Relaxed structures from a DFT study of interstitial H in a stack of orthorhombic Hf0.5Zr0.5O2 between TiN(111) electrodes with 5.6 more O per nm²

They can include metastable forms and reference structures, such as a clean host or a free molecule. Learned potentials proposed many of the starting structures, and made any amorphous part.

A periodic cell (HHf36N60O162Ti80Zr36), relaxed in r2SCAN:
375
Lattice="15.1531 0 0 0 10.5307 0 -0.4786 1.3889 25.1728" pbc="T T T"
Ti 1.726 2.509 0.03
Ti 7.692 2.532 0.017
Ti 4.671 2.576 0.023
Ti 9.172 5.092 0.03
Ti 6.158 5.206 0.002
Ti 12.287 5.26 0.003
Ti 1.698 7.786 0.042
Ti 4.654 7.847 0.017
Ti 7.729 7.806 0.008
Ti 10.727 7.825 0.018
Ti 9.188 10.355 0.038
Ti 3.209 5.134 0.074
Ti 3.175 10.381 0.052
N 13.777 0.851 1.047
N 12.246 3.467 0.993
N 1.668 0.785 1.131
N 4.685 0.798 1.13
N 7.694 0.784 1.131
N 10.716 0.782 1.095
N 0.188 3.448 1.072
N 6.19 3.44 1.125
N 1.653 6.044 1.119
N 10.744 6.029 1.066
N 4.688 6.081 1.149
N 7.696 6.054 1.128
N 13.78 6.1 1.104
N 0.138 8.716 1.071
N 6.199 8.702 1.114
N 12.269 8.729 1.076
N 3.189 3.413 1.175
N 9.187 3.381 1.161
N 9.218 8.649 1.156
N 3.176 8.674 1.173
Ti 12.276 1.7 2.248
Ti 13.786 4.329 2.228
Ti 0.123 1.677 2.273
Ti 3.163 1.677 2.312
Ti 6.196 1.679 2.322
Ti 9.225 1.661 2.296
Ti 1.663 4.313 2.302
Ti 4.699 4.306 2.343
Ti 7.686 4.29 2.328
Ti 10.723 4.29 2.268
Ti 0.119 6.95 2.284
Ti 6.191 6.943 2.32
Ti 9.227 6.935 2.298
Ti 3.19 6.955 2.335
Ti 12.274 6.96 2.291
Ti 1.667 9.581 2.298
Ti 4.688 9.566 2.329
Ti 7.706 9.556 2.325
Ti 10.733 9.571 2.278
Ti 13.775 9.615 2.253
N 1.651 2.574 3.539
N 10.746 2.552 3.52
N 13.777 2.575 3.495
N 0.131 5.199 3.52
N 9.221 5.167 3.549
N 12.258 5.196 3.502
N 1.645 7.831 3.537
N 10.749 7.819 3.531
N 13.776 7.843 3.509
N 0.135 10.473 3.523
N 12.265 10.474 3.502
N 7.708 2.536 3.576
N 4.691 2.556 3.575
N 3.172 5.199 3.572
N 6.192 5.171 3.586
N 4.689 7.816 3.584
N 7.707 7.798 3.575
N 6.192 10.43 3.578
N 9.218 10.432 3.553
N 3.178 10.46 3.564
Ti 12.278 3.456 4.749
Ti 1.648 0.836 4.785
Ti 4.684 0.832 4.811
Ti 7.698 0.766 4.819
Ti 10.74 0.801 4.776
Ti 13.776 0.815 4.755
Ti 0.117 3.442 4.754
Ti 3.179 3.448 4.82
Ti 9.239 3.414 4.784
Ti 7.717 6.032 4.798
Ti 1.638 6.091 4.793
Ti 4.686 6.069 4.839
Ti 10.736 6.059 4.783
Ti 13.775 6.076 4.757
Ti 0.123 8.715 4.759
Ti 3.175 8.707 4.815
Ti 6.199 8.665 4.847
Ti 9.229 8.68 4.793
Ti 12.274 8.721 4.753
Ti 6.213 3.396 4.861
N 12.264 1.713 5.928
N 10.744 4.336 5.94
N 13.757 4.314 5.944
N 0.124 6.974 5.945
N 12.26 6.976 5.928
N 10.75 9.607 5.932
N 6.195 1.625 6.038
N 9.254 1.649 5.964
N 0.145 1.711 5.962
N 3.17 1.728 5.951
N 1.643 4.366 5.976
N 6.194 6.893 6.017
N 9.246 6.919 5.974
N 3.146 6.995 5.968
N 4.674 9.527 6.033
N 7.722 9.508 6.042
N 1.636 9.622 5.952
N 13.771 9.592 5.957
N 4.672 4.302 6.054
N 7.722 4.263 6.055
Ti 1.709 2.618 7.048
Ti 10.77 2.602 7.027
Ti 0.078 5.233 7.035
Ti 12.234 5.231 7.032
Ti 1.651 7.879 7.045
Ti 10.768 7.878 7.026
Ti 0.125 10.502 7.048
Ti 3.141 10.54 7.049
Ti 12.232 10.495 7.025
Ti 7.751 2.427 7.11
Ti 4.657 2.537 7.119
Ti 13.77 2.563 7.051
Ti 9.244 5.198 7.095
Ti 3.131 5.321 7.125
Ti 7.723 7.695 7.118
Ti 13.762 7.826 7.055
Ti 6.185 10.374 7.111
Ti 9.253 10.45 7.081
Ti 6.197 5.155 7.161
Ti 4.639 7.691 7.237
O 1.596 0.906 8.313
O 10.758 0.869 8.258
O 3.172 3.545 8.296
O 12.302 3.506 8.303
O 1.436 6.149 8.278
O 10.765 6.162 8.261
O 12.303 8.787 8.291
O 3.087 8.874 8.254
O 7.597 0.583 8.501
O 4.564 0.661 8.541
O 13.93 0.804 8.49
O 6.437 3.105 8.53
O 9.376 3.254 8.531
O -0.046 3.438 8.512
O 7.673 5.849 8.504
O 13.876 6.057 8.47
O 9.355 8.539 8.481
O 6.361 8.55 8.507
O -0.053 8.704 8.527
O 3.885 6.441 8.824
H 5.388 4.913 9.119
Hf 0.512 1.823 9.817
Hf 13.461 4.419 9.768
Hf 5.81 6.711 9.76
Hf 0.506 7.072 9.83
Hf 8.002 9.416 9.847
Hf 13.466 9.681 9.769
Hf 5.883 1.548 9.928
Hf 8.037 4.166 9.896
Hf 10.608 1.928 10.007
Hf 3.437 4.67 10.001
Hf 10.599 7.181 10.024
Hf 3.328 9.836 10.032
O 12.104 5.788 10.617
O 12.089 11.065 10.623
O 1.878 3.193 10.656
O 9.321 5.695 10.675
O 1.845 8.458 10.658
O 4.65 3.119 10.835
O 12.028 3.239 10.835
O 4.605 8.418 10.796
O 12.025 8.511 10.814
O 9.315 11.042 10.761
O 1.934 0.638 10.864
O 1.95 5.912 10.864
O 7.189 7.808 10.872
O 6.716 10.475 10.945
O 7.227 2.576 10.976
O 14.52 3.194 11.133
O 6.846 5.255 11.07
O 14.597 5.823 11.12
O 14.593 11.083 11.108
O 14.503 8.457 11.153
O 9.431 8.597 11.166
O 4.455 0.654 11.278
O 9.491 3.269 11.266
O 4.531 5.93 11.371
Zr 13.057 1.898 12.136
Zr 3.104 2.126 12.094
Zr 10.867 4.677 12.084
Zr 3.114 7.369 12.089
Zr 10.848 9.983 12.052
Zr 0.947 4.549 12.153
Zr 13.052 7.189 12.155
Zr 0.923 9.822 12.172
O 10.634 6.778 12.266
Zr 8.364 6.934 12.316
Zr 8.457 1.663 12.434
Zr 5.462 9.59 12.438
Zr 5.523 4.327 12.453
O 1.66 3.051 13.436
O 11.847 3.175 13.392
O 12.414 5.623 13.356
O 2.149 5.831 13.438
O 1.653 8.317 13.434
O 6.866 8.347 13.417
O 11.902 8.509 13.403
O 12.31 10.953 13.397
O 2.122 11.096 13.45
O 6.906 3.089 13.49
O 7.112 5.74 13.52
O 7.043 10.983 13.456
O 4.328 2.634 13.732
O 4.32 7.904 13.731
O 9.626 10.497 13.677
O 9.711 5.125 13.793
O 14.206 2.419 13.881
O -0.179 5.05 13.915
O 14.209 7.683 13.877
O -0.228 10.341 13.885
O 9.227 2.53 14.108
O 4.743 5.201 14.142
O 9.16 7.801 14.072
O 4.705 10.483 14.125
Hf 10.898 6.851 14.529
Hf 10.93 1.575 14.606
Hf 0.731 1.552 14.703
Hf 5.845 1.605 14.747
Hf 3.042 4.218 14.656
Hf 13.271 4.175 14.653
Hf 0.739 6.809 14.692
Hf 3.025 9.482 14.662
Hf 8.098 9.476 14.701
Hf 13.255 9.465 14.673
Hf 8.126 4.225 14.758
Hf 5.847 6.865 14.75
O 12.204 5.594 15.834
O 11.868 2.947 15.892
O 11.844 8.213 15.88
O 12.21 10.843 15.911
O 1.756 2.939 15.959
O 6.797 2.971 16.028
O 2.111 5.579 15.971
O 7.142 5.6 16.023
O 1.755 8.204 15.964
O 6.804 8.247 15.997
O 2.097 10.84 15.985
O 7.151 10.871 15.986
O 9.831 6.324 16.329
O 9.846 1.052 16.383
O 4.119 3.69 16.432
O -0.274 6.293 16.445
O 14.249 8.942 16.434
O 4.123 8.958 16.423
O -0.284 1.023 16.457
O 4.798 1.106 16.529
O 9.159 3.707 16.5
O 14.237 3.672 16.452
O 4.8 6.376 16.529
O 9.158 8.992 16.459
Zr 10.853 4.584 17.141
Zr 13.205 1.914 17.205
Zr 8.229 7.184 17.245
Zr 13.207 7.197 17.155
Zr 10.825 9.828 17.199
Zr 3.122 1.943 17.281
Zr 8.213 1.921 17.253
Zr 0.74 4.555 17.252
Zr 5.754 4.567 17.29
Zr 3.127 7.208 17.272
Zr 0.733 9.823 17.283
Zr 5.763 9.836 17.264
O 12.209 5.838 18.402
O 11.833 3.202 18.451
O 11.858 8.464 18.453
O 7.151 11.138 18.541
O 12.2 11.105 18.514
O 1.759 3.243 18.573
O 6.817 3.256 18.598
O 2.094 5.868 18.565
O 7.151 5.89 18.556
O 1.777 8.512 18.579
O 6.802 8.516 18.588
O 2.085 11.147 18.584
O 14.255 2.517 18.937
O 9.8 5.186 18.866
O 14.256 7.824 18.92
O 9.199 2.531 19
O 4.151 2.573 19.035
O -0.301 5.178 18.975
O 4.73 5.188 19.026
O 4.159 7.835 19.027
O 9.221 7.819 18.96
O -0.295 10.434 19.029
O 9.802 10.434 18.953
O 4.737 10.456 19.01
Hf 13.167 4.256 19.684
Hf 10.905 6.889 19.704
Hf 13.175 9.506 19.743
Hf 10.857 1.642 19.755
Hf 0.71 1.658 19.812
Hf 5.823 1.657 19.777
Hf 3.089 4.281 19.841
Hf 8.222 4.298 19.79
Hf 0.701 6.915 19.761
Hf 5.823 6.921 19.788
Hf 3.132 9.539 19.836
Hf 8.182 9.53 19.798
O 12.182 5.592 20.92
O 11.844 2.968 21.027
O 11.824 8.241 21.02
O 7.115 5.566 21.096
O 7.122 10.844 21.085
O 12.208 10.916 21.123
O 1.703 2.971 21.168
O 6.765 2.972 21.2
O 2.079 5.618 21.169
O 1.687 8.245 21.177
O 6.807 8.207 21.213
O 2.128 10.867 21.174
O 14.21 3.634 21.344
O 9.714 6.236 21.271
O 9.231 3.614 21.449
O -0.34 6.338 21.407
O 4.742 6.288 21.438
O 14.167 8.958 21.418
O 9.744 11.508 21.39
O 4.761 11.555 21.439
O 9.224 8.869 21.474
O -0.304 11.542 21.52
O 4.121 3.64 21.553
O 4.133 8.876 21.555
Zr 8.208 1.918 22.237
Zr 10.825 9.806 22.217
Zr 3.154 1.918 22.27
Zr 13.273 2.05 22.325
Zr 10.85 4.67 22.277
Zr 3.135 7.111 22.312
Zr 8.234 7.075 22.284
Zr 0.606 9.793 22.259
Zr 0.467 4.688 22.359
Zr 5.697 4.667 22.39
Zr 5.698 9.912 22.389
Zr 13.27 7.238 22.495
O 11.712 6.247 23.301
O 14.061 5.471 23.607
O 11.829 3.185 23.724
O 11.834 8.759 23.726
O -0.296 3.011 23.821
O 9.553 5.323 23.779
O 7.011 5.812 23.772
O -0.267 8.392 23.812
O 7.163 11.005 23.785
O 5.705 3.188 23.917
O 1.443 5.696 23.915
O 4.209 5.709 23.874
O 5.705 8.472 23.933
O 1.217 10.903 23.929
O 4.21 10.96 23.871
O 13.309 11.151 23.879
O 8.639 2.855 23.997
O 2.722 2.97 23.981
O 8.698 8.187 23.981
O 2.706 8.272 23.971
O 10.208 10.892 23.95
Ti 13.379 3.996 25.074
Ti -0.353 6.619 25.1
Ti 13.298 9.226 25.101
Ti -0.303 11.887 25.141
Ti 11.763 11.882 25.139
Ti 10.171 3.912 25.157
Ti 5.705 11.857 25.163

A periodic cell (HHf36N60O162Ti80Zr36), relaxed in r2SCAN:
375
Lattice="15.1531 0 0 0 10.5307 0 -0.4786 1.3889 25.1728" pbc="T T T"
Ti 1.738 2.518 0.022
Ti 7.714 2.546 0.005
Ti 4.686 2.587 0.013
Ti 9.206 5.113 0.028
Ti 12.308 5.265 0.013
Ti 1.717 7.799 0.038
Ti 7.75 7.824 0.001
Ti 10.748 7.835 0.02
Ti 4.667 7.864 0.01
Ti 3.183 10.386 0.045
Ti 9.208 10.365 0.032
Ti 3.217 5.147 0.067
N 12.267 3.474 0.997
N 1.683 0.791 1.128
N 4.701 0.809 1.113
N 7.714 0.799 1.121
N 10.739 0.795 1.09
N 13.794 0.857 1.051
N 0.199 3.457 1.07
N 6.212 3.456 1.107
N 10.764 6.041 1.071
N 1.664 6.053 1.115
N 4.707 6.096 1.135
N 7.718 6.066 1.115
N 13.799 6.107 1.113
N 0.152 8.724 1.069
N 6.217 8.718 1.104
N 12.285 8.739 1.081
N 3.205 3.421 1.163
N 9.208 3.399 1.155
N 3.193 8.684 1.171
N 9.236 8.664 1.153
Ti 12.299 1.716 2.247
Ti 13.804 4.335 2.24
Ti 0.143 1.683 2.278
Ti 3.179 1.685 2.3
Ti 6.211 1.701 2.297
Ti 9.245 1.678 2.288
Ti 1.68 4.317 2.291
Ti 4.718 4.316 2.317
Ti 7.713 4.305 2.316
Ti 10.747 4.3 2.267
Ti 0.135 6.959 2.291
Ti 3.208 6.964 2.325
Ti 6.212 6.967 2.301
Ti 9.247 6.952 2.296
Ti 12.295 6.975 2.29
Ti 1.684 9.588 2.299
Ti 4.705 9.575 2.319
Ti 7.72 9.569 2.324
Ti 10.746 9.583 2.283
Ti 13.79 9.62 2.259
N 1.664 2.566 3.532
N 10.766 2.565 3.521
N 13.795 2.58 3.503
N 0.15 5.205 3.52
N 3.19 5.208 3.546
N 9.241 5.186 3.543
N 12.279 5.208 3.508
N 1.659 7.836 3.537
N 10.768 7.831 3.536
N 13.794 7.848 3.518
N 9.237 10.45 3.547
N 0.155 10.475 3.527
N 12.282 10.486 3.506
N 4.705 2.559 3.553
N 7.735 2.552 3.558
N 6.218 5.2 3.554
N 4.709 7.84 3.573
N 7.728 7.826 3.571
N 3.194 10.468 3.558
N 6.213 10.451 3.559
Ti 12.293 3.459 4.748
Ti 1.672 0.832 4.796
Ti 4.72 0.796 4.806
Ti 7.736 0.788 4.782
Ti 10.755 0.816 4.773
Ti 13.797 0.815 4.767
Ti 6.229 3.434 4.804
Ti 9.257 3.446 4.795
Ti 0.145 3.455 4.754
Ti 3.168 3.463 4.763
Ti 1.659 6.09 4.786
Ti 4.725 6.075 4.801
Ti 7.72 6.075 4.802
Ti 10.75 6.073 4.773
Ti 13.799 6.074 4.781
Ti 0.141 8.721 4.759
Ti 3.174 8.721 4.806
Ti 9.261 8.702 4.798
Ti 12.295 8.728 4.757
Ti 6.219 8.691 4.855
N 6.232 1.677 5.948
N 12.291 1.717 5.941
N 1.668 4.341 5.938
N 10.763 4.351 5.934
N 12.285 6.984 5.95
N 10.759 9.621 5.93
N 0.16 1.686 5.974
N 3.191 1.71 5.976
N 9.258 1.677 5.974
N 4.707 4.344 5.96
N 7.753 4.287 6.013
N 13.782 4.334 5.954
N 0.148 6.946 5.965
N 6.204 6.926 6.029
N 9.267 6.943 5.97
N 3.176 6.983 5.961
N 1.684 9.616 5.963
N 4.695 9.564 6.006
N 13.785 9.612 5.957
N 7.696 9.566 6.075
Ti 1.69 2.606 7.047
Ti 4.674 2.634 7.002
Ti 10.799 2.62 7.028
Ti 13.808 2.603 7.045
Ti 3.182 5.23 7.037
Ti 12.229 5.22 7.023
Ti 10.79 7.896 7.032
Ti 13.807 7.874 7.045
Ti 12.222 10.49 7.02
Ti 7.743 2.485 7.1
Ti 0.166 5.173 7.061
Ti 6.251 5.151 7.107
Ti 9.271 5.223 7.082
Ti 7.748 7.726 7.117
Ti 4.653 7.83 7.107
Ti 1.661 7.852 7.051
Ti 0.173 10.447 7.061
Ti 3.212 10.469 7.114
Ti 9.257 10.479 7.082
Ti 6.116 10.526 7.174
H 5.571 1.592 8.062
O 1.635 0.889 8.324
O 10.768 0.882 8.258
O 3.193 3.503 8.272
O 12.323 3.508 8.307
O 1.625 6.115 8.328
O 10.769 6.166 8.267
O 3.056 8.673 8.294
O 12.324 8.789 8.289
O 7.657 0.591 8.512
O 13.984 0.799 8.525
O 9.407 3.285 8.524
O -0.011 3.424 8.525
O 6.525 3.48 8.515
O 4.584 5.922 8.507
O 7.605 5.948 8.5
O 13.979 6.056 8.526
O 9.379 8.53 8.516
O -0.027 8.692 8.55
O 6.404 8.468 8.559
O 4.581 10.585 8.808
Hf 0.467 1.745 9.791
Hf 13.453 4.409 9.783
Hf 0.46 7.004 9.8
Hf 8.002 9.443 9.849
Hf 13.456 9.665 9.781
Hf 5.785 1.512 9.892
Hf 8.025 4.167 9.859
Hf 5.872 6.799 9.901
Hf 10.593 1.933 10.003
Hf 3.288 4.551 10.024
Hf 10.566 7.184 10.024
Hf 3.289 9.735 10.082
O 12.073 5.774 10.608
O 12.076 11.063 10.618
O 1.84 3.132 10.652
O 9.256 5.734 10.721
O 1.803 8.346 10.72
O 4.589 3.091 10.763
O 12.006 3.238 10.84
O 4.608 8.329 10.845
O 12.002 8.509 10.811
O 9.305 11.043 10.76
O 7.203 2.537 10.895
O 6.674 5.187 10.923
O 1.883 5.829 10.873
O 6.681 10.46 10.941
O 1.889 11.101 10.874
O 7.206 7.823 10.973
O 14.501 3.168 11.13
O 14.478 8.425 11.147
O 14.559 11.054 11.146
O 14.552 5.801 11.164
O 4.418 5.881 11.246
O 9.425 8.612 11.193
O 4.417 0.632 11.343
O 9.465 3.273 11.265
Zr 13.029 1.888 12.138
Zr 3.055 2.067 12.102
Zr 10.845 4.675 12.082
Zr 3.067 7.316 12.136
Zr 10.841 9.991 12.056
Zr 0.875 4.511 12.183
Zr 13.022 7.182 12.157
Zr 0.88 9.774 12.189
O 10.663 6.793 12.273
Zr 8.41 1.663 12.394
Zr 5.459 4.301 12.414
Zr 8.448 6.987 12.417
Zr 5.456 9.582 12.455
O 6.861 3.088 13.442
O 11.812 3.174 13.396
O 12.395 5.609 13.37
O 7.076 5.736 13.429
O 2.109 5.81 13.448
O 11.894 8.517 13.416
O 12.287 10.958 13.414
O 1.638 3.032 13.45
O 1.635 8.3 13.477
O 6.885 8.36 13.461
O 7.017 10.99 13.459
O 2.098 11.075 13.455
O 4.302 2.63 13.704
O 4.315 7.893 13.733
O 9.601 10.51 13.669
O 9.655 5.177 13.765
O 14.187 2.414 13.88
O -0.204 5.035 13.939
O 14.188 7.673 13.884
O -0.248 10.328 13.901
O 9.196 2.542 14.069
O 4.704 5.21 14.085
O 9.199 7.84 14.125
O 4.685 10.469 14.138
Hf 10.893 1.577 14.603
Hf 10.927 6.846 14.562
Hf 0.706 1.537 14.713
Hf 5.811 1.604 14.739
Hf 3.019 4.209 14.662
Hf 8.09 4.217 14.713
Hf 13.241 4.155 14.663
Hf 0.708 6.8 14.714
Hf 5.846 6.86 14.732
Hf 3.006 9.47 14.683
Hf 8.091 9.509 14.733
Hf 13.235 9.467 14.69
O 12.188 5.583 15.848
O 11.845 2.938 15.897
O 11.837 8.209 15.898
O 12.182 10.842 15.921
O 1.741 2.925 15.966
O 6.777 2.976 15.997
O 2.089 5.561 15.977
O 7.129 5.601 15.975
O 1.741 8.186 15.988
O 6.788 8.244 16.006
O 2.073 10.826 15.991
O 7.122 10.881 15.989
O 9.827 6.332 16.335
O 9.808 1.05 16.365
O 4.113 3.684 16.405
O 14.239 8.935 16.44
O 4.105 8.954 16.431
O -0.308 1.014 16.46
O 4.774 1.105 16.522
O 9.14 3.714 16.46
O 14.22 3.663 16.453
O -0.294 6.287 16.462
O 4.78 6.367 16.493
O 9.135 9.008 16.488
Zr 8.187 1.934 17.242
Zr 13.187 1.913 17.213
Zr 10.823 4.579 17.151
Zr 8.219 7.189 17.246
Zr 13.199 7.198 17.182
Zr 10.81 9.835 17.218
Zr 3.106 1.938 17.289
Zr 0.718 4.546 17.264
Zr 5.74 4.573 17.271
Zr 3.12 7.198 17.282
Zr 0.716 9.815 17.3
Zr 5.744 9.833 17.269
O 12.187 5.841 18.411
O 11.819 3.208 18.456
O 7.128 5.892 18.528
O 11.846 8.473 18.463
O 7.137 11.144 18.534
O 12.179 11.115 18.525
O 1.751 3.248 18.578
O 6.804 3.26 18.575
O 2.076 5.87 18.568
O 1.767 8.513 18.593
O 6.789 8.521 18.591
O 2.067 11.15 18.587
O 14.246 2.523 18.935
O 9.773 5.193 18.861
O 14.246 7.831 18.929
O 9.191 2.54 18.974
O 4.144 2.581 19.023
O -0.321 5.183 18.977
O 4.709 5.196 18.994
O 4.154 7.84 19.019
O 9.207 7.822 18.96
O -0.313 10.439 19.033
O 9.788 10.443 18.959
O 4.719 10.462 19.003
Hf 13.152 4.26 19.692
Hf 10.89 6.895 19.713
Hf 0.696 1.662 19.82
Hf 5.811 1.661 19.772
Hf 10.837 1.653 19.765
Hf 3.082 4.287 19.843
Hf 8.202 4.297 19.784
Hf 0.691 6.915 19.772
Hf 5.815 6.925 19.782
Hf 3.122 9.539 19.845
Hf 8.168 9.534 19.801
Hf 13.16 9.514 19.759
O 12.165 5.593 20.923
O 11.836 2.969 21.031
O 11.813 8.244 21.024
O 7.1 5.573 21.075
O 7.105 10.848 21.077
O 12.193 10.92 21.131
O 1.696 2.972 21.169
O 6.76 2.978 21.178
O 2.063 5.617 21.163
O 1.677 8.245 21.186
O 6.798 8.209 21.208
O 2.116 10.867 21.172
O 14.203 3.635 21.342
O 9.701 6.24 21.272
O 9.225 3.614 21.429
O -0.356 6.34 21.41
O 4.718 6.284 21.414
O 14.157 8.963 21.424
O 9.724 11.512 21.393
O 4.745 11.558 21.426
O 4.117 3.642 21.545
O 9.213 8.876 21.466
O -0.315 11.544 21.521
O 4.128 8.875 21.553
Zr 8.193 1.926 22.237
Zr 10.813 9.807 22.223
Zr 3.145 1.92 22.269
Zr 13.266 2.057 22.332
Zr 10.837 4.674 22.282
Zr 3.12 7.102 22.319
Zr 8.225 7.083 22.288
Zr 0.599 9.796 22.267
Zr 0.457 4.691 22.365
Zr 5.688 4.68 22.384
Zr 5.687 9.917 22.387
Zr 13.261 7.247 22.51
O 11.705 6.25 23.31
O 14.063 5.479 23.615
O 11.842 3.195 23.725
O 7.01 5.836 23.746
O 11.848 8.77 23.721
O -0.287 3.019 23.817
O 9.538 5.323 23.768
O -0.254 8.4 23.813
O 7.179 11.019 23.771
O 5.726 3.2 23.901
O 1.46 5.719 23.897
O 4.22 5.716 23.859
O 5.722 8.486 23.928
O 1.23 10.918 23.922
O 4.221 10.967 23.86
O 13.321 11.158 23.882
O 8.662 2.86 23.986
O 2.734 2.981 23.976
O 8.726 8.201 23.972
O 2.718 8.286 23.967
O 10.23 10.903 23.952
Ti 13.391 4.004 25.077
Ti -0.346 6.634 25.101
Ti 13.312 9.23 25.101
Ti -0.29 11.9 25.14
Ti 11.783 11.879 25.146
Ti 10.187 3.928 25.158
Ti 5.694 6.604 25.166
Ti 5.726 11.863 25.154
